Relaxed structures from a DFT study of Mo(NH3)Cp adsorbed on Mo/N-terminated β-Mo2N(001)

They can include metastable forms and reference structures, such as a clean host or a free molecule. Learned potentials proposed many of the starting structures, and made any amorphous part.

A slab (C5H8Mo73N37), relaxed in rev-vdW-DF2 with the first 72 atoms held:
123
Lattice="12.0037 0 0 -3.0009 9.0027 0 0 0 27.5" pbc="T T F"
Mo 1.511 1.5 6
Mo 7.512 1.5 6
Mo -1.49 4.501 6
Mo 4.511 4.501 6
Mo 1.51 7.502 6
Mo 7.512 7.502 6
N 0.01 0 6.094
N 6.012 0 6.094
N 3.011 3.001 6.094
N 9.013 3.001 6.094
N 0.01 6.002 6.094
N 6.012 6.002 6.094
Mo 4.511 1.5 6.189
Mo 10.513 1.5 6.189
Mo 1.511 4.501 6.189
Mo 7.512 4.501 6.189
Mo -1.49 7.502 6.189
Mo 4.511 7.502 6.189
Mo 3.011 0 7.997
Mo 9.013 0 7.997
Mo 0.01 3.001 7.997
Mo 6.012 3.001 7.997
Mo 3.011 6.002 7.997
Mo 9.013 6.002 7.997
N 1.511 1.5 8.091
N 7.512 1.5 8.091
N -1.49 4.501 8.091
N 4.511 4.501 8.091
N 1.51 7.502 8.091
N 7.512 7.502 8.091
Mo 0.01 0 8.185
Mo 6.012 0 8.185
Mo 3.011 3.001 8.185
Mo 9.013 3.001 8.185
Mo 0.01 6.002 8.185
Mo 6.012 6.002 8.185
Mo 4.511 1.5 9.993
Mo 10.513 1.5 9.993
Mo 1.511 4.501 9.993
Mo 7.512 4.501 9.993
Mo -1.49 7.502 9.993
Mo 4.511 7.502 9.993
N 3.011 0 10.088
N 9.013 0 10.088
N 0.01 3.001 10.088
N 6.012 3.001 10.088
N 3.011 6.002 10.088
N 9.013 6.002 10.088
Mo 1.511 1.5 10.182
Mo 7.512 1.5 10.182
Mo -1.49 4.501 10.182
Mo 4.511 4.501 10.182
Mo 1.51 7.502 10.182
Mo 7.512 7.502 10.182
Mo 0.01 0 11.99
Mo 6.012 0 11.99
Mo 3.011 3.001 11.99
Mo 9.013 3.001 11.99
Mo 0.01 6.002 11.99
Mo 6.012 6.002 11.99
N 4.511 1.5 12.084
N 10.513 1.5 12.084
N 1.511 4.501 12.084
N 7.512 4.501 12.084
N -1.49 7.502 12.084
N 4.511 7.502 12.084
Mo 3.011 0 12.178
Mo 9.013 0 12.178
Mo 0.01 3.001 12.178
Mo 6.012 3.001 12.178
Mo 3.011 6.002 12.178
Mo 9.013 6.002 12.178
N -0.002 0.012 14.048
N 9.013 3.002 14.049
N 3.017 8.985 14.047
Mo 7.517 1.497 14.145
N 3.013 2.993 14.065
N -0.001 6.003 14.062
N 6.007 5.993 14.052
Mo 7.505 7.508 14.143
Mo 1.507 1.521 14.158
Mo 4.516 1.493 14.248
Mo 10.469 1.463 14.243
Mo -1.479 4.507 14.157
Mo 4.517 4.475 14.16
Mo 1.499 7.49 14.153
Mo 4.572 7.558 14.232
Mo 1.5 4.493 14.252
Mo 7.505 4.495 14.256
Mo -1.492 7.511 14.251
Mo 6.025 0.055 16.045
Mo 6.006 2.982 15.993
Mo 8.988 3.008 16.043
Mo 2.99 5.966 16.029
Mo 8.996 6.005 15.982
Mo -2.969 8.969 16.039
Mo 0.007 8.993 15.983
Mo 5.998 8.986 15.996
Mo 0.025 3.029 16.053
Mo 2.959 3.036 16.115
Mo 0.048 5.96 16.115
Mo 6.051 6.031 16.054
N 1.519 1.467 16.287
N 7.536 1.504 16.33
N 4.597 4.499 16.278
N 10.466 4.53 16.284
N 7.52 7.526 16.329
N 1.53 7.575 16.276
Mo 1.649 4.645 17.901
H -0.608 2.388 18.008
H 3.835 6.809 17.992
C 0.113 3.103 18.495
N 3.092 6.311 18.56
H 1.898 1.773 18.89
H -1.218 4.877 18.93
H 2.502 7.067 18.935
C 1.376 2.704 19.086
C -0.285 4.352 19.113
H 3.607 5.87 19.331
C 1.744 3.707 20.028
C 0.727 4.713 20.043
H 2.651 3.702 20.631
H 0.73 5.615 20.654

A slab (C5H8Mo73N37), relaxed in rev-vdW-DF2 with the first 72 atoms held:
123
Lattice="12.0037 0 0 -3.0009 9.0027 0 0 0 27.5" pbc="T T F"
Mo 1.511 1.5 6
Mo 7.512 1.5 6
Mo -1.49 4.501 6
Mo 4.511 4.501 6
Mo 1.51 7.502 6
Mo 7.512 7.502 6
N 0.01 0 6.094
N 6.012 0 6.094
N 3.011 3.001 6.094
N 9.013 3.001 6.094
N 0.01 6.002 6.094
N 6.012 6.002 6.094
Mo 4.511 1.5 6.189
Mo 10.513 1.5 6.189
Mo 1.511 4.501 6.189
Mo 7.512 4.501 6.189
Mo -1.49 7.502 6.189
Mo 4.511 7.502 6.189
Mo 3.011 0 7.997
Mo 9.013 0 7.997
Mo 0.01 3.001 7.997
Mo 6.012 3.001 7.997
Mo 3.011 6.002 7.997
Mo 9.013 6.002 7.997
N 1.511 1.5 8.091
N 7.512 1.5 8.091
N -1.49 4.501 8.091
N 4.511 4.501 8.091
N 1.51 7.502 8.091
N 7.512 7.502 8.091
Mo 0.01 0 8.185
Mo 6.012 0 8.185
Mo 3.011 3.001 8.185
Mo 9.013 3.001 8.185
Mo 0.01 6.002 8.185
Mo 6.012 6.002 8.185
Mo 4.511 1.5 9.993
Mo 10.513 1.5 9.993
Mo 1.511 4.501 9.993
Mo 7.512 4.501 9.993
Mo -1.49 7.502 9.993
Mo 4.511 7.502 9.993
N 3.011 0 10.088
N 9.013 0 10.088
N 0.01 3.001 10.088
N 6.012 3.001 10.088
N 3.011 6.002 10.088
N 9.013 6.002 10.088
Mo 1.511 1.5 10.182
Mo 7.512 1.5 10.182
Mo -1.49 4.501 10.182
Mo 4.511 4.501 10.182
Mo 1.51 7.502 10.182
Mo 7.512 7.502 10.182
Mo 0.01 0 11.99
Mo 6.012 0 11.99
Mo 3.011 3.001 11.99
Mo 9.013 3.001 11.99
Mo 0.01 6.002 11.99
Mo 6.012 6.002 11.99
N 4.511 1.5 12.084
N 10.513 1.5 12.084
N 1.511 4.501 12.084
N 7.512 4.501 12.084
N -1.49 7.502 12.084
N 4.511 7.502 12.084
Mo 3.011 0 12.178
Mo 9.013 0 12.178
Mo 0.01 3.001 12.178
Mo 6.012 3.001 12.178
Mo 3.011 6.002 12.178
Mo 9.013 6.002 12.178
N 9.011 3.003 14.044
N 6.007 6.006 14.039
N 6.001 0.014 14.056
Mo 7.515 1.512 14.146
N 3.011 3.006 14.056
Mo -1.495 4.492 14.147
Mo 4.527 4.512 14.147
N 0.01 5.999 14.057
Mo 7.519 7.471 14.136
N -2.977 8.99 14.055
Mo 1.527 1.484 14.156
Mo 4.474 1.477 14.248
Mo 10.519 1.483 14.236
Mo -1.463 7.528 14.248
Mo 1.507 7.503 14.164
Mo 4.495 7.516 14.241
Mo 1.514 4.51 14.26
Mo 7.513 4.508 14.258
Mo 0.03 2.989 15.977
Mo 3.001 5.999 15.976
Mo 0.014 8.996 15.992
Mo 6.027 9.002 15.965
Mo -0.003 0.052 16.056
Mo 2.977 2.987 16.054
Mo 8.972 3.04 16.081
Mo 6.056 3.052 16.074
Mo 0.015 6.026 16.054
Mo 6.011 5.993 16.099
Mo 8.967 5.952 16.074
Mo 2.989 8.99 16.05
N 7.522 1.425 16.278
N 1.528 1.479 16.342
N -1.405 4.474 16.272
N 4.459 4.497 16.268
N 1.504 7.505 16.349
N 7.531 7.528 16.257
Mo 7.598 4.414 17.909
H 9.841 2.174 17.992
H 5.369 6.637 18.039
N 9.203 2.829 18.529
C 6.08 5.931 18.553
H 4.756 4.143 18.948
H 7.87 7.254 18.94
H 8.645 2.215 19.134
H 9.837 3.399 19.103
C 5.683 4.673 19.148
C 7.339 6.329 19.145
C 6.707 4.292 20.059
C 7.721 5.306 20.057
H 6.713 3.383 20.657
H 8.632 5.301 20.653

A slab (C5H8Mo73N37), relaxed in rev-vdW-DF2 with the first 72 atoms held:
123
Lattice="12.0037 0 0 -3.0009 9.0027 0 0 0 27.5" pbc="T T F"
Mo 1.511 1.5 6
Mo 7.512 1.5 6
Mo -1.49 4.501 6
Mo 4.511 4.501 6
Mo 1.51 7.502 6
Mo 7.512 7.502 6
N 0.01 0 6.094
N 6.012 0 6.094
N 3.011 3.001 6.094
N 9.013 3.001 6.094
N 0.01 6.002 6.094
N 6.012 6.002 6.094
Mo 4.511 1.5 6.189
Mo 10.513 1.5 6.189
Mo 1.511 4.501 6.189
Mo 7.512 4.501 6.189
Mo -1.49 7.502 6.189
Mo 4.511 7.502 6.189
Mo 3.011 0 7.997
Mo 9.013 0 7.997
Mo 0.01 3.001 7.997
Mo 6.012 3.001 7.997
Mo 3.011 6.002 7.997
Mo 9.013 6.002 7.997
N 1.511 1.5 8.091
N 7.512 1.5 8.091
N -1.49 4.501 8.091
N 4.511 4.501 8.091
N 1.51 7.502 8.091
N 7.512 7.502 8.091
Mo 0.01 0 8.185
Mo 6.012 0 8.185
Mo 3.011 3.001 8.185
Mo 9.013 3.001 8.185
Mo 0.01 6.002 8.185
Mo 6.012 6.002 8.185
Mo 4.511 1.5 9.993
Mo 10.513 1.5 9.993
Mo 1.511 4.501 9.993
Mo 7.512 4.501 9.993
Mo -1.49 7.502 9.993
Mo 4.511 7.502 9.993
N 3.011 0 10.088
N 9.013 0 10.088
N 0.01 3.001 10.088
N 6.012 3.001 10.088
N 3.011 6.002 10.088
N 9.013 6.002 10.088
Mo 1.511 1.5 10.182
Mo 7.512 1.5 10.182
Mo -1.49 4.501 10.182
Mo 4.511 4.501 10.182
Mo 1.51 7.502 10.182
Mo 7.512 7.502 10.182
Mo 0.01 0 11.99
Mo 6.012 0 11.99
Mo 3.011 3.001 11.99
Mo 9.013 3.001 11.99
Mo 0.01 6.002 11.99
Mo 6.012 6.002 11.99
N 4.511 1.5 12.084
N 10.513 1.5 12.084
N 1.511 4.501 12.084
N 7.512 4.501 12.084
N -1.49 7.502 12.084
N 4.511 7.502 12.084
Mo 3.011 0 12.178
Mo 9.013 0 12.178
Mo 0.01 3.001 12.178
Mo 6.012 3.001 12.178
Mo 3.011 6.002 12.178
Mo 9.013 6.002 12.178
N 3.011 2.994 14.05
N 6.004 6.015 14.049
N 6.018 0.003 14.051
Mo 1.513 1.472 14.138
N 9.006 3.006 14.069
Mo 4.502 4.509 14.145
Mo 10.489 4.507 14.141
N 0.02 5.992 14.051
Mo 1.515 7.502 14.15
N -2.986 8.99 14.052
Mo 7.519 1.514 14.164
Mo 10.518 1.498 14.243
Mo 1.571 4.551 14.234
Mo 4.471 7.465 14.247
Mo 7.513 7.522 14.162
Mo 4.51 1.494 14.258
Mo 7.513 4.511 14.253
Mo -1.484 7.493 14.255
Mo -0.046 2.964 16.008
Mo 6.009 3.01 15.985
Mo 0.023 6.026 16.048
Mo 3.006 5.997 15.991
Mo 6.03 5.957 16.04
Mo 9.008 5.99 15.989
Mo 0.008 8.992 15.994
Mo 2.987 8.995 16.046
Mo 9.039 0.035 16.058
Mo 11.959 0.041 16.117
Mo 9.101 2.947 16.117
Mo 3.052 3.014 16.051
N 1.584 1.501 16.266
N 7.47 1.53 16.284
N 4.511 4.521 16.331
N -1.481 4.567 16.284
N 1.525 7.495 16.334
N 7.518 7.468 16.29
Mo 10.753 1.64 17.968
H 5.334 8.475 17.962
C 9.099 0.151 18.452
H 1.449 2.001 18.538
H 0.814 3.506 18.687
H 7.86 2.003 18.85
N 0.637 2.519 18.913
H 7.757 7.698 18.934
C 8.759 1.428 19.055
C 7.281 8.656 19.122
H 0.64 2.427 19.935
C 10.649 0.605 20.101
C 9.729 1.697 20.066
H 9.758 2.581 20.699
H 11.52 0.525 20.75
